Relaxed point defects in ZnAl2GeN4 (I-42m)

Each is one defect in a periodic cell, named by the atoms that it adds and removes. Nearby atoms may have rearranged, and its site needn't be the most stable one. Unless it was free, the lattice is the bulk crystal's, which may come from another functional.

Sn in place of one Zn atom (Al20Ge10N40SnZn9, charge +1, atomic moments summing to 0.7 μB), loosely relaxed in HSE06:
80
Lattice="-4.4616 0 8.7248 -8.9233 4.4616 0 -6.6925 -6.6925 -4.3624" pbc="T T T"
Sn -6.683 -6.675 -4.346
N -9.982 -3.389 -3.208
N -7.951 -5.435 -3.146
Al -11.146 -4.45 -2.165
Al -8.92 -2.214 -2.172
Al -11.142 0.007 -2.175
Al -6.681 -4.414 -2.14
Al -13.341 -2.212 -2.145
N -14.568 -1.182 -1.155
N -10.119 -5.637 -1.115
N -12.179 -3.264 -1.125
N -7.732 -3.246 -1.126
N -10.104 -1.171 -1.138
N -5.641 -1.182 -1.136
N -12.204 1.18 -1.139
N -7.722 1.186 -1.139
Zn -13.379 -4.454 0.001
Zn -8.915 -4.444 0.007
Ge -15.603 -2.227 -0.008
Ge -11.139 -2.21 0.007
Ge -6.687 -2.209 0.018
Zn -13.389 0.002 0.014
Zn -8.912 0.002 0.008
Zn -4.447 -0.007 0.005
Ge -11.181 2.197 0.024
Ge -6.64 2.194 -0.008
N -14.568 -3.27 1.14
N -5.643 -3.263 1.148
N -10.096 -3.248 1.145
N -16.636 -1.178 1.13
N -12.195 -1.181 1.147
N -7.725 -1.169 1.16
N -3.269 -1.19 1.157
N -10.107 1.183 1.154
N -5.62 1.179 1.157
N -7.669 3.211 1.206
Al -11.161 -4.413 2.148
Al -17.799 -2.235 2.14
Al -13.387 -2.219 2.174
Al -8.911 -2.214 2.187
Al -4.465 -2.23 2.198
Al -15.606 0.011 2.179
Al -11.156 -0.006 2.192
Al -6.679 0.003 2.197
Al -2.27 -0.005 2.232
Al -8.927 2.192 2.224
N -9.9 -5.443 3.153
N -16.795 -3.416 3.217
N -12.345 -3.408 3.22
N -7.86 -3.398 3.221
N -14.427 -1.039 3.212
N -9.966 -1.043 3.223
N -5.494 -1.036 3.234
N -12.34 1.043 3.223
N -7.871 1.031 3.24
N -9.961 3.421 3.216
Ge -13.425 -4.411 4.357
Ge -8.885 -4.417 4.377
Zn -15.618 -2.211 4.357
Zn -11.154 -2.224 4.364
Zn -6.677 -2.22 4.37
Ge -13.381 -0.009 4.358
Ge -8.927 -0.009 4.369
Ge -4.463 0.006 4.381
Zn -11.152 2.221 4.364
N -9.963 -3.408 5.51
N -16.796 -1.031 5.509
N -12.337 -1.041 5.508
N -7.885 -1.047 5.511
N -14.422 1.035 5.501
N -9.963 1.043 5.51
N -5.503 1.049 5.526
N -12.334 3.421 5.518
Al -11.145 -0.008 6.543
Al -6.722 0.016 6.519
Al -13.363 2.194 6.514
Al -8.918 2.234 6.532
Al -8.921 -2.223 6.556
N -5.687 -1.237 7.54
N -7.735 1.197 7.585

Sn in place of one Zn atom (Al20Ge10N40SnZn9), loosely relaxed in HSE06:
80
Lattice="-4.4616 0 8.7248 -8.9233 4.4616 0 -6.6925 -6.6925 -4.3624" pbc="T T T"
Sn -15.432 -2.052 -4.177
N -10.017 -3.36 -3.215
N -8.089 -5.429 -3.138
Al -6.672 -4.467 -2.202
Al -11.154 -4.449 -2.164
Al -13.394 -2.197 -2.21
Al -8.928 -2.219 -2.176
Al -11.134 0.021 -2.182
N -7.73 -3.267 -1.153
N -10.141 -5.636 -1.09
N -12.206 -3.251 -1.148
N -14.552 -1.168 -1.118
N -10.103 -1.16 -1.144
N -5.643 -1.185 -1.139
N -12.158 1.22 -1.132
N -7.719 1.164 -1.149
Zn -13.385 -4.452 -0.013
Zn -8.916 -4.445 0.008
Ge -15.583 -2.222 -0.008
Ge -11.163 -2.195 -0.021
Ge -6.692 -2.23 -0.004
Zn -13.372 0.023 0.014
Zn -8.911 -0.007 0.01
Zn -4.435 -0.028 0.003
Ge -6.635 2.147 -0.004
Ge -11.13 2.236 0.044
N -14.568 -3.278 1.148
N -5.65 -3.265 1.147
N -10.112 -3.22 1.112
N -16.621 -1.182 1.117
N -12.199 -1.178 1.152
N -7.724 -1.185 1.15
N -3.271 -1.204 1.169
N -5.59 1.142 1.155
N -10.105 1.166 1.164
N -7.654 3.068 1.224
Al -11.169 -4.405 2.101
Al -17.803 -2.237 2.101
Al -13.389 -2.218 2.179
Al -8.918 -2.227 2.184
Al -4.469 -2.241 2.194
Al -15.62 0.012 2.183
Al -11.155 -0.014 2.198
Al -6.676 -0.014 2.193
Al -2.302 -0.001 2.242
Al -8.918 2.153 2.234
N -9.895 -5.425 2.986
N -16.815 -3.423 3.213
N -12.354 -3.423 3.221
N -7.883 -3.412 3.228
N -5.499 -1.053 3.235
N -14.425 -1.026 3.215
N -9.958 -1.046 3.231
N -12.34 1.039 3.222
N -9.947 3.426 3.202
N -7.865 0.999 3.258
Zn -15.634 -2.198 4.346
Ge -8.951 -4.471 4.375
Ge -13.474 -4.408 4.36
Zn -11.162 -2.225 4.36
Zn -6.697 -2.239 4.365
Ge -13.389 0.01 4.371
Ge -8.909 -0.029 4.392
Ge -4.481 -0.002 4.388
Zn -11.146 2.219 4.35
N -9.962 -3.367 5.506
N -16.766 -1.017 5.502
N -12.349 -1.043 5.503
N -7.852 -1.046 5.547
N -9.967 1.034 5.503
N -5.525 1.048 5.515
N -14.41 1.074 5.527
N -12.334 3.406 5.499
Al -11.15 -0.019 6.533
Al -8.931 2.23 6.528
Al -8.912 -2.222 6.562
Al -6.69 0.026 6.565
Al -13.348 2.234 6.559
N -7.758 1.196 7.576
N -5.567 -1.113 7.669

Sn in place of one Zn atom (Al20Ge10N40SnZn9, charge -1, atomic moments summing to 0.5 μB), loosely relaxed in HSE06:
80
Lattice="-4.4616 0 8.7248 -8.9233 4.4616 0 -6.6925 -6.6925 -4.3624" pbc="T T T"
N -10.02 -3.372 -3.231
N -8.014 -5.244 -2.98
Al -11.148 -4.463 -2.185
Al -13.336 -2.224 -2.166
Al -8.932 -2.237 -2.18
Al -11.146 0.001 -2.169
Al -6.681 -4.375 -2.096
N -14.57 -1.195 -1.154
N -7.716 1.173 -1.158
N -10.127 -5.663 -1.138
N -12.175 -3.275 -1.128
N -7.742 -3.21 -1.08
N -10.107 -1.191 -1.131
N -5.644 -1.191 -1.147
N -12.229 1.154 -1.133
Zn -8.933 -4.469 -0.012
Ge -15.614 -2.239 -0.006
Ge -11.138 -2.245 0.019
Ge -6.683 -2.196 0.035
Sn -0.278 -0.057 0.035
Zn -13.39 -0.009 0.006
Zn -8.911 -0.008 -0.004
Zn -4.455 -0.014 -0.006
Ge -11.144 2.224 -0.006
Ge -6.635 2.204 -0.02
N -14.567 -3.291 1.128
N -16.656 -1.191 1.13
N -12.202 -1.202 1.139
N -3.304 -1.201 1.14
N -10.109 1.149 1.127
N -5.625 1.157 1.143
N -10.114 -3.296 1.172
N -5.657 -3.281 1.152
N -7.734 -1.172 1.173
N -7.602 3.246 1.158
Al -8.948 2.27 2.121
Al -11.179 -4.501 2.216
Al -17.824 -2.249 2.16
Al -13.387 -2.249 2.157
Al -8.923 -2.238 2.187
Al -4.473 -2.241 2.182
Al -15.627 -0.005 2.175
Al -11.157 -0.014 2.161
Al -6.691 0.009 2.196
Al -2.223 -0.01 2.174
N -9.899 -5.518 3.222
N -16.787 -3.434 3.185
N -12.347 -3.399 3.218
N -7.871 -3.412 3.223
N -14.436 -1.071 3.174
N -9.979 -1.051 3.202
N -5.514 -1.059 3.227
N -12.341 1.024 3.202
N -7.902 1.062 3.19
N -9.967 3.414 3.235
Zn -15.641 -2.22 4.344
Ge -13.378 -0.059 4.317
Ge -8.941 0.008 4.327
Zn -11.153 2.22 4.344
Zn -6.694 2.225 4.332
Ge -8.896 -4.457 4.376
Ge -13.405 -4.426 4.365
Zn -11.144 -2.243 4.357
Zn -6.688 -2.234 4.386
Ge -4.47 -0.007 4.357
N -14.419 0.958 5.444
N -9.957 -3.416 5.51
N -12.335 -1.066 5.497
N -16.789 -1.034 5.515
N -7.918 -1.031 5.47
N -9.977 1.037 5.49
N -5.511 1.043 5.481
N -12.338 3.407 5.496
Al -13.366 2.137 6.445
Al -8.909 -2.228 6.545
Al -11.144 -0.021 6.529
Al -6.701 0.001 6.508
Al -8.919 2.214 6.522
N -5.786 -1.433 7.283
N -7.748 1.185 7.58

Sn in place of one Zn atom (Al20Ge10N40SnZn9, charge -2), relaxed in HSE06:
80
Lattice="-4.4616 0 8.7248 -8.9233 4.4616 0 -6.6925 -6.6925 -4.3624" pbc="T T T"
N -9.978 -3.421 -3.26
N -8.001 -5.264 -2.894
Al -11.134 -4.467 -2.203
Al -8.93 -2.264 -2.196
Al -13.336 -2.22 -2.181
Al -6.662 -4.38 -2.074
Al -11.138 0.018 -2.147
N -7.718 1.173 -1.162
N -10.135 -5.669 -1.14
N -12.171 -3.278 -1.147
N -7.737 -3.208 -1.074
N -14.544 -1.194 -1.137
N -10.101 -1.209 -1.138
N -5.649 -1.195 -1.147
N -12.194 1.19 -1.103
Zn -8.939 -4.475 -0.022
Ge -11.135 -2.26 0.019
Ge -15.608 -2.238 -0.01
Ge -6.685 -2.194 0.04
Zn -13.362 0.013 0.005
Zn -8.915 -0.019 -0.01
Zn -4.481 -0.007 0.001
Sn -0.391 -0.006 -0.013
Ge -6.652 2.225 -0.024
Ge -11.071 2.306 0.048
N -14.569 -3.293 1.128
N -16.65 -1.187 1.118
N -12.203 -1.211 1.132
N -10.106 1.109 1.137
N -5.65 1.175 1.146
N -7.637 3.295 1.119
N -10.121 -3.315 1.182
N -5.664 -3.288 1.153
N -7.738 -1.173 1.177
N -3.361 -1.194 1.164
Al -8.975 2.298 2.079
Al -17.818 -2.242 2.154
Al -13.389 -2.249 2.157
Al -8.93 -2.247 2.188
Al -4.496 -2.246 2.191
Al -15.634 -0.006 2.177
Al -11.159 -0.032 2.161
Al -6.703 0.018 2.199
Al -2.225 -0.035 2.18
Al -11.199 -4.538 2.264
N -9.85 -5.516 3.223
N -16.793 -3.425 3.183
N -12.341 -3.366 3.217
N -7.862 -3.401 3.228
N -14.442 -1.074 3.172
N -9.977 -1.058 3.21
N -5.532 -1.057 3.235
N -12.348 1.014 3.197
N -7.916 1.081 3.174
N -9.966 3.404 3.249
Ge -13.322 -4.524 4.322
Ge -13.379 -0.072 4.315
Ge -8.939 0.016 4.323
Zn -11.159 2.216 4.335
Zn -6.698 2.231 4.317
Ge -8.877 -4.46 4.381
Zn -15.617 -2.245 4.358
Zn -11.134 -2.249 4.369
Zn -6.691 -2.224 4.408
Ge -4.482 -0.001 4.356
N -14.413 0.948 5.437
N -9.939 -3.419 5.526
N -12.334 -1.072 5.499
N -16.765 -1.03 5.524
N -7.918 -1.011 5.477
N -9.992 1.035 5.481
N -5.519 1.059 5.46
N -12.331 3.412 5.484
Al -13.358 2.137 6.428
Al -11.145 -0.024 6.53
Al -6.685 0.032 6.53
Al -8.941 2.218 6.516
Al -8.885 -2.221 6.562
N -5.782 -1.445 7.223
N -7.811 1.181 7.568

P in place of one Al atom (Al19Ge10N40PZn10), loosely relaxed in r2SCAN:
80
Lattice="-4.4616 0 8.7248 -8.9233 4.4616 0 -6.6925 -6.6925 -4.3624" pbc="T T T"
N -7.825 -5.467 -3.16
N -9.963 -3.407 -3.209
P -6.244 -4.987 -2.651
Al -13.394 -2.214 -2.285
Al -11.154 -4.453 -2.178
Al -8.903 -2.233 -2.151
Al -11.136 0.014 -2.187
N -12.223 -3.251 -1.177
N -7.74 1.173 -1.153
N -10.11 -5.638 -1.136
N -7.778 -3.243 -1.118
N -10.114 -1.161 -1.148
N -5.65 -1.171 -1.122
N -14.6 -1.141 -1.148
N -12.212 1.183 -1.146
Zn -13.387 -4.446 -0.028
Zn -8.895 -4.423 -0.032
Ge -15.642 -2.216 0.026
Ge -11.163 -2.214 -0.022
Ge -6.737 -2.248 -0.013
Zn -13.398 0.043 0.029
Zn -8.915 -0.019 0.009
Zn -4.452 -0.006 0.008
Ge -11.151 2.225 0.006
Ge -6.673 2.191 -0.01
N -14.56 -3.262 1.136
N -10.132 -3.262 1.135
N -12.216 -1.172 1.131
N -7.729 3.207 1.133
N -5.651 -3.257 1.158
N -16.667 -1.174 1.153
N -7.743 -1.175 1.177
N -3.251 -1.167 1.158
N -10.109 1.176 1.151
N -5.627 1.169 1.154
Al -11.157 -4.459 2.145
Al -17.837 -2.246 2.153
Al -13.377 -2.218 2.175
Al -8.939 -2.234 2.177
Al -4.462 -2.219 2.184
Al -15.62 0.016 2.185
Al -11.158 -0.006 2.181
Al -6.692 -0.005 2.19
Al -2.229 0.011 2.221
Al -8.917 2.21 2.183
N -9.966 -5.518 3.133
N -16.792 -3.422 3.213
N -12.325 -3.411 3.217
N -7.904 -3.421 3.226
N -9.987 -1.06 3.236
N -14.423 -1.038 3.205
N -5.51 -1.048 3.226
N -7.881 1.037 3.231
N -12.332 1.053 3.212
N -9.95 3.426 3.217
Ge -8.923 -4.544 4.347
Zn -15.581 -2.237 4.344
Ge -13.372 -4.419 4.377
Zn -11.181 -2.22 4.383
Zn -6.71 -2.239 4.359
Ge -13.383 0.008 4.36
Ge -8.929 -0.01 4.371
Ge -4.465 0.002 4.365
Zn -11.144 2.217 4.363
N -7.902 -1.072 5.525
N -16.72 -1.048 5.483
N -12.342 -1.038 5.509
N -9.959 1.048 5.521
N -5.529 1.045 5.499
N -14.428 1.059 5.499
N -12.333 3.403 5.496
N -10.038 -3.464 5.561
Al -11.153 -0.007 6.548
Al -6.697 -0.009 6.543
Al -13.378 2.222 6.534
Al -8.904 2.23 6.549
Al -8.958 -2.229 6.591
N -5.648 -1.196 7.573
N -7.705 1.19 7.604
Zn -13.304 4.394 8.653

P in place of one Al atom (Al39Ge20N80PZn20, charge +2), relaxed in r2SCAN:
160
Lattice="8.9233 4.4616 -8.7248 4.4616 -8.9233 -8.7248 -4.4616 8.9233 -8.7248" pbc="T T T"
N 7.882 3.427 -22.96
Zn 6.681 2.229 -21.797
Ge 8.873 4.473 -21.797
Zn 6.667 6.669 -21.789
N 7.878 1.053 -20.665
N 5.501 3.425 -20.656
N 7.867 5.531 -20.657
N 5.519 7.871 -20.677
Al 6.691 0.003 -19.63
Al 4.452 2.237 -19.62
Al 8.924 2.242 -19.639
Al 6.682 4.463 -19.611
Al 4.458 6.692 -19.625
Al 6.689 8.916 -19.624
N 7.739 -1.185 -18.595
N 5.643 1.191 -18.594
N 10.113 1.194 -18.603
N 3.241 3.281 -18.562
N 7.746 3.284 -18.598
N 5.637 5.647 -18.587
N 5.644 10.108 -18.598
Ge 11.162 -2.179 -17.462
Zn 4.469 -0.003 -17.462
Zn 8.916 0.01 -17.466
Ge 2.22 2.184 -17.461
Ge 6.701 2.232 -17.449
Zn 4.464 4.461 -17.437
Ge 6.687 6.691 -17.438
Zn 4.459 8.921 -17.448
N 7.734 -3.271 -16.306
N 1.173 -1.177 -16.298
N 5.635 -1.176 -16.303
N 10.116 -1.187 -16.3
N 3.267 1.192 -16.299
N 7.748 1.181 -16.304
N 5.65 3.277 -16.305
N 3.247 5.619 -16.299
N 7.74 5.645 -16.3
N 5.631 7.733 -16.299
N 3.278 10.109 -16.299
N 12.327 -3.153 -16.199
N 1.056 3.158 -16.199
Al 4.447 -2.217 -15.267
Al 8.909 -2.229 -15.272
Al 2.225 0.005 -15.3
Al 6.692 0.003 -15.27
P -0.001 2.234 -15.268
Al 4.475 2.235 -15.271
Al 8.936 2.223 -15.267
Al 6.7 4.458 -15.267
Al 4.45 6.682 -15.267
Al 2.229 8.925 -15.264
Al 6.683 8.918 -15.266
Al 4.462 11.142 -15.263
Al 11.156 -4.455 -15.234
Al 2.228 4.46 -15.234
N 0.923 1.177 -14.336
N -0.924 3.29 -14.336
N 5.499 -3.398 -14.235
N 9.974 -3.402 -14.236
N 3.382 -1.015 -14.235
N 7.876 -1.045 -14.236
N 5.507 1.05 -14.236
N 10 1.019 -14.235
N 3.41 3.409 -14.235
N 7.885 3.405 -14.236
N 1.04 5.5 -14.235
N 5.506 5.503 -14.238
N 3.407 7.868 -14.23
N 1.051 9.982 -14.231
N 5.503 9.967 -14.228
Ge 4.458 -4.455 -13.095
Ge 8.913 -4.458 -13.084
Zn 2.225 -2.233 -13.095
Zn 6.688 -2.226 -13.088
Ge 4.462 0.007 -13.089
Ge 8.921 -0.002 -13.089
Zn 6.696 2.231 -13.092
Zn 2.259 2.261 -13.063
Ge 0.049 4.455 -13.072
Ge 4.471 4.465 -13.083
Zn 2.237 6.698 -13.07
Zn 6.691 6.695 -13.094
Ge 0 8.935 -13.085
Ge 4.457 8.916 -13.084
N 1.047 -1.009 -11.971
N 3.402 1.057 -11.952
N -1.049 5.475 -11.971
N 5.508 -5.502 -11.948
N 3.412 -3.405 -11.946
N 7.872 -3.411 -11.937
N 5.503 -1.041 -11.94
N 7.879 1.047 -11.941
N 1.056 3.399 -11.932
N 5.511 3.415 -11.938
N 3.421 5.503 -11.93
N 7.876 5.507 -11.948
N 1.042 7.877 -11.941
N 5.509 7.872 -11.935
N -1.051 9.981 -11.936
Al 4.461 -6.69 -10.935
Al 6.681 -4.457 -10.909
Al 2.228 -4.449 -10.922
Al 4.458 -2.225 -10.908
Al 2.232 0.013 -10.899
Al 6.691 0.003 -10.905
Al -0.001 2.234 -10.873
Al 4.463 2.237 -10.9
Al 8.925 2.231 -10.91
Al 2.24 4.466 -10.885
Al 6.701 4.462 -10.91
Al -0.004 6.687 -10.913
Al 4.468 6.693 -10.895
Al -2.231 8.917 -10.922
N 5.624 -7.747 -9.875
N 3.295 -5.634 -9.877
N 5.637 -3.287 -9.856
N 3.278 -1.178 -9.872
N 7.735 -1.186 -9.87
N 1.187 1.187 -9.861
N 5.647 1.191 -9.869
N -1.19 3.28 -9.862
N 3.285 3.282 -9.861
N 7.744 3.29 -9.858
N 1.175 5.645 -9.873
N -1.192 7.736 -9.877
N 5.68 5.647 -9.838
Zn 4.432 -4.432 -8.746
Ge 2.23 -2.218 -8.725
Ge 6.686 -2.226 -8.72
Zn 0.003 0.001 -8.712
Zn 4.462 0.009 -8.719
Ge 2.233 2.238 -8.713
Ge 6.696 2.23 -8.72
Zn -0.009 4.468 -8.714
Zn 4.46 4.468 -8.711
Ge -2.231 6.687 -8.725
Ge 2.22 6.697 -8.725
Zn -4.439 8.895 -8.746
N 3.286 -3.279 -7.573
N 1.192 -1.184 -7.57
N 5.643 -1.182 -7.573
N 3.289 1.196 -7.574
N 1.181 3.286 -7.576
N 5.676 3.31 -7.573
N -1.196 5.651 -7.57
Al 2.234 -4.462 -6.575
Al 4.458 -2.215 -6.537
Al 2.237 0.011 -6.542
Al -0.001 2.235 -6.543
Al 4.471 2.247 -6.542
Al 2.221 4.473 -6.544
N 3.416 -1.04 -5.502
N 1.049 1.052 -5.51
N -1.051 3.417 -5.509
N 3.417 3.428 -5.515
Zn 2.232 -2.227 -4.368
Ge 0.003 0 -4.371
Zn 2.232 2.238 -4.374
N 1.047 -1.051 -3.222

P in place of one Al atom (Al19Ge10N40PZn10, charge +2), loosely relaxed in HSE06:
80
Lattice="-4.4616 0 8.7248 -8.9233 4.4616 0 -6.6925 -6.6925 -4.3624" pbc="T T T"
N -9.959 -3.426 -3.209
N -7.754 -5.378 -3.119
Al -11.178 -4.46 -2.185
P -6.692 -4.465 -2.185
Al -13.394 -2.226 -2.213
Al -8.912 -2.236 -2.213
Al -11.13 -0.004 -2.178
N -10.117 -5.641 -1.155
N -7.605 -3.404 -1.25
N -12.227 -3.249 -1.157
N -10.081 -1.217 -1.155
N -14.698 -1.058 -1.246
N -5.648 -1.198 -1.142
N -12.19 1.178 -1.143
N -7.732 1.193 -1.144
Zn -8.948 -4.491 0.007
Ge -15.668 -2.219 0.01
Ge -11.153 -2.234 -0.017
Ge -6.639 -2.243 0.012
Zn -13.359 0.027 0.02
Zn -8.914 -0.003 -0.011
Zn -4.455 0.014 0.007
Ge -11.139 2.229 0.004
Ge -6.691 2.231 -0.003
N -10.103 -3.283 1.117
N -14.57 -3.237 1.108
N -12.199 -1.187 1.12
N -7.738 -1.237 1.112
N -3.247 -1.167 1.144
N -10.104 1.176 1.141
N -5.658 1.183 1.141
N -7.743 3.279 1.148
N -5.637 -3.29 1.159
N -16.669 -1.165 1.152
Al -11.162 -4.467 2.155
Al -17.853 -2.24 2.18
Al -13.387 -2.21 2.166
Al -8.933 -2.246 2.178
Al -4.44 -2.224 2.195
Al -15.621 0.004 2.214
Al -11.148 -0.006 2.179
Al -6.698 -0.019 2.168
Al -2.23 0.004 2.212
Al -8.921 2.216 2.179
N -9.986 -5.509 3.215
N -16.798 -3.411 3.221
N -12.328 -3.403 3.203
N -9.968 -1.067 3.227
N -5.509 -1.052 3.211
N -14.424 -1.041 3.228
N -12.328 1.038 3.22
N -7.888 1.019 3.207
N -9.958 3.429 3.211
N -7.917 -3.423 3.258
Ge -13.374 -4.405 4.348
Zn -11.178 -2.209 4.343
Zn -6.705 2.221 4.34
Ge -8.935 -4.512 4.36
Zn -15.613 -2.229 4.36
Zn -6.687 -2.234 4.373
Ge -13.375 0.006 4.367
Ge -8.924 -0.009 4.365
Ge -4.472 -0.005 4.355
Zn -11.149 2.222 4.372
N -7.902 -1.071 5.517
N -16.808 -1.035 5.518
N -12.325 -1.049 5.514
N -14.418 1.042 5.512
N -9.947 1.045 5.516
N -5.517 1.041 5.493
N -12.34 3.424 5.498
N -10.092 -3.542 5.616
Al -11.147 0.013 6.549
Al -6.694 -0.006 6.538
Al -13.378 2.235 6.542
Al -8.911 2.246 6.542
Al -8.919 -2.236 6.581
N -5.648 -1.175 7.591
N -7.701 1.202 7.602
Zn -13.363 4.436 8.706

P in place of one Al atom (Al19Ge10N40PZn10), loosely relaxed in HSE06:
80
Lattice="-4.4616 0 8.7248 -8.9233 4.4616 0 -6.6925 -6.6925 -4.3624" pbc="T T T"
N -7.826 -5.459 -3.156
N -9.959 -3.412 -3.211
P -6.244 -4.991 -2.656
Al -13.388 -2.221 -2.279
Al -11.153 -4.453 -2.178
Al -11.135 0.011 -2.187
Al -8.899 -2.235 -2.149
N -12.218 -3.252 -1.171
N -14.609 -1.139 -1.151
N -7.734 1.177 -1.152
N -10.113 -5.643 -1.135
N -7.772 -3.238 -1.116
N -10.119 -1.167 -1.146
N -5.653 -1.176 -1.12
N -12.206 1.187 -1.145
Zn -13.384 -4.453 -0.024
Zn -8.896 -4.421 -0.033
Ge -15.643 -2.214 0.022
Ge -11.162 -2.218 -0.022
Ge -6.737 -2.247 -0.012
Zn -13.398 0.043 0.029
Zn -8.918 -0.015 0.008
Zn -4.453 -0.004 0.011
Ge -11.151 2.226 0.006
Ge -6.674 2.195 -0.011
N -14.565 -3.258 1.129
N -10.137 -3.258 1.137
N -12.211 -1.179 1.128
N -7.727 3.207 1.133
N -5.654 -3.251 1.157
N -16.665 -1.178 1.152
N -7.739 -1.175 1.174
N -3.246 -1.171 1.156
N -10.117 1.179 1.151
N -5.634 1.177 1.152
Al -11.158 -4.458 2.148
Al -17.837 -2.246 2.155
Al -13.379 -2.219 2.172
Al -8.936 -2.233 2.175
Al -4.462 -2.217 2.185
Al -15.619 0.017 2.181
Al -11.161 -0.008 2.184
Al -6.692 -0.004 2.189
Al -2.226 0.011 2.221
Al -8.919 2.208 2.182
N -9.961 -5.512 3.14
N -16.795 -3.428 3.214
N -12.331 -3.414 3.219
N -7.902 -3.421 3.226
N -9.982 -1.058 3.237
N -14.419 -1.034 3.203
N -5.505 -1.041 3.228
N -12.339 1.048 3.215
N -7.886 1.032 3.232
N -9.945 3.428 3.218
Ge -8.917 -4.533 4.34
Zn -15.58 -2.239 4.342
Ge -13.369 -4.421 4.379
Zn -11.184 -2.221 4.382
Zn -6.706 -2.235 4.36
Ge -13.385 0.006 4.36
Ge -8.928 -0.013 4.371
Ge -4.462 0.002 4.365
Zn -11.146 2.22 4.362
N -7.907 -1.069 5.525
N -16.73 -1.043 5.479
N -12.347 -1.032 5.507
N -9.954 1.044 5.517
N -5.521 1.037 5.501
N -14.425 1.055 5.498
N -12.338 3.408 5.498
N -10.038 -3.475 5.56
Al -11.152 -0.008 6.548
Al -6.699 -0.009 6.545
Al -13.378 2.221 6.536
Al -8.903 2.231 6.548
Al -8.959 -2.232 6.59
N -5.654 -1.201 7.573
N -7.703 1.195 7.608
Zn -13.306 4.395 8.649

P in place of one Al atom (Al19Ge10N40PZn10, charge +1, atomic moments summing to 0.6 μB), loosely relaxed in HSE06:
80
Lattice="-4.4616 0 8.7248 -8.9233 4.4616 0 -6.6925 -6.6925 -4.3624" pbc="T T T"
N -9.975 -3.425 -3.222
N -7.767 -5.353 -3.147
P -6.668 -4.42 -2.259
Al -11.187 -4.457 -2.186
Al -13.408 -2.195 -2.237
Al -8.927 -2.238 -2.223
Al -11.143 0.001 -2.185
N -14.635 -0.957 -1.445
N -7.603 -3.387 -1.283
N -10.117 -5.636 -1.16
N -12.245 -3.243 -1.165
N -10.092 -1.214 -1.16
N -5.645 -1.195 -1.141
N -12.199 1.181 -1.138
N -7.743 1.177 -1.142
Zn -8.926 -4.508 0.007
Ge -6.642 -2.252 -0.002
Ge -11.163 -2.237 -0.022
Zn -13.415 -0.028 -0.006
Zn -8.929 -0.005 -0.004
Zn -4.455 -0.012 0.046
Ge -11.143 2.229 0.008
Ge -6.713 2.219 0.01
Ge -15.534 -2.198 0.119
N -10.103 -3.285 1.108
N -12.194 -1.191 1.121
N -7.738 -1.237 1.102
N -10.103 1.186 1.15
N -5.669 1.176 1.15
N -7.751 3.277 1.148
N -14.562 -3.393 1.242
N -5.635 -3.281 1.152
N -16.709 -1.171 1.192
N -3.225 -1.168 1.173
Al -11.16 -4.467 2.156
Al -17.863 -2.25 2.189
Al -13.406 -2.231 2.151
Al -8.933 -2.244 2.166
Al -4.435 -2.226 2.198
Al -15.616 -0.01 2.194
Al -11.151 -0.002 2.173
Al -6.705 -0.025 2.172
Al -2.187 0.014 2.245
Al -8.923 2.239 2.207
N -9.991 -5.507 3.225
N -16.82 -3.437 3.236
N -12.329 -3.403 3.2
N -7.905 -3.411 3.238
N -9.962 -1.054 3.208
N -14.418 -1.041 3.224
N -5.507 -1.05 3.212
N -12.321 1.043 3.225
N -7.887 1.018 3.209
N -9.906 3.465 3.264
Ge -8.934 -4.484 4.346
Ge -13.383 -4.411 4.338
Zn -15.621 -2.23 4.338
Zn -11.189 -2.182 4.311
Zn -6.688 -2.233 4.366
Ge -13.383 0.013 4.361
Ge -8.926 -0.009 4.364
Ge -4.459 -0.009 4.356
Zn -11.119 2.246 4.371
Zn -6.713 2.22 4.361
N -10.101 -3.445 5.53
N -7.894 -1.064 5.514
N -16.794 -1.024 5.485
N -12.344 -1.047 5.508
N -14.425 1.046 5.511
N -9.967 1.018 5.522
N -5.506 1.029 5.496
N -12.345 3.41 5.504
Al -11.163 -0.003 6.547
Al -6.689 -0.009 6.544
Al -13.383 2.229 6.545
Al -8.92 -2.229 6.567
Al -8.935 2.175 6.598
N -5.645 -1.181 7.594
N -7.708 1.147 7.644
Zn -13.372 4.447 8.715
